Relaxed crystal structures

MgZr(BO3)2 (R-3), relaxed in r2SCAN:
{"group": "R-3", "cell": {"a": 4.753, "c": 15.169}, "sites": [["Mg", "3a", 0, 0, 0], ["Zr", "3b", 0, 0, 0.5], ["B", "6c", 0, 0, 0.2515], ["O", "18f", 0.2888, -0.0021, 0.2502]]}

ZrSiO4 (I41/a), relaxed in r2SCAN:
{"group": "I4_1/a", "origin": 2, "cell": {"a": 4.739, "c": 10.535}, "sites": [["Zr", "4b", 0, 0.25, 0.625], ["Si", "4a", 0, 0.25, 0.125], ["O", "16f", 0.1569, -0.0087, 0.2023]]}

ZrSn2O6 (P42/mnm), relaxed in r2SCAN:
{"group": "P4_2/mnm", "cell": {"a": 4.803, "c": 9.662}, "sites": [["Zr", "2a", 0, 0, 0], ["Sn", "4e", 0, 0, 0.3335], ["O", "4f", 0.3082, 0.3082, 0], ["O", "8j", 0.3037, 0.3037, 0.3314]]}

ZrSnO4 (P-421m), relaxed in r2SCAN:
{"group": "P-42_1m", "cell": {"a": 4.813, "c": 6.478}, "sites": [["Zr", "2c", 0, 0.5, 0.1251], ["Sn", "2c", 0, 0.5, 0.622], ["O", "4e", 0.3073, 0.8073, 0.1296], ["O", "4e", 0.3029, 0.8029, 0.6231]]}

ZrSn2O6 (Pnnm), relaxed in r2SCAN:
{"group": "Pnnm", "cell": {"a": 14.418, "b": 4.806, "c": 3.214}, "sites": [["Zr", "2a", 0, 0, 0], ["Sn", "4g", 0.3319, 0.004, 0], ["O", "4g", 0.1036, 0.3108, 0], ["O", "4g", 0.4342, 0.3042, 0], ["O", "4g", 0.2324, 0.6976, 0]]}

ZrSnO4 (Pc), relaxed in r2SCAN:
{"group": "Pc", "cell": {"a": 5.16, "b": 5.027, "c": 5.489, "beta": 94.89}, "sites": [["Zr", "2a", 0.275, 0.7739, 0.208], ["Sn", "2a", 0.7489, 0.7379, 0.81], ["O", "2a", 0.0627, 0.0323, 0.392], ["O", "2a", 0.9239, 0.4511, 0.6211], ["O", "2a", 0.4221, 0.4522, 0.3985], ["O", "2a", 0.5533, 0.9688, 0.5403]]}

ZrSnO4 (Pca21), relaxed in r2SCAN:
{"group": "Pca2_1", "cell": {"a": 5.728, "b": 9.739, "c": 5.241}, "sites": [["Zr", "4a", 0.0677, 0.1279, 0], ["Sn", "4a", 0.0824, 0.6217, 0.0172], ["O", "4a", 0.142, 0.2412, 0.6724], ["O", "4a", 0.1432, 0.5094, 0.3454], ["O", "4a", 0.1465, 0.0133, 0.3256], ["O", "4a", 0.1474, 0.7356, 0.6918]]}
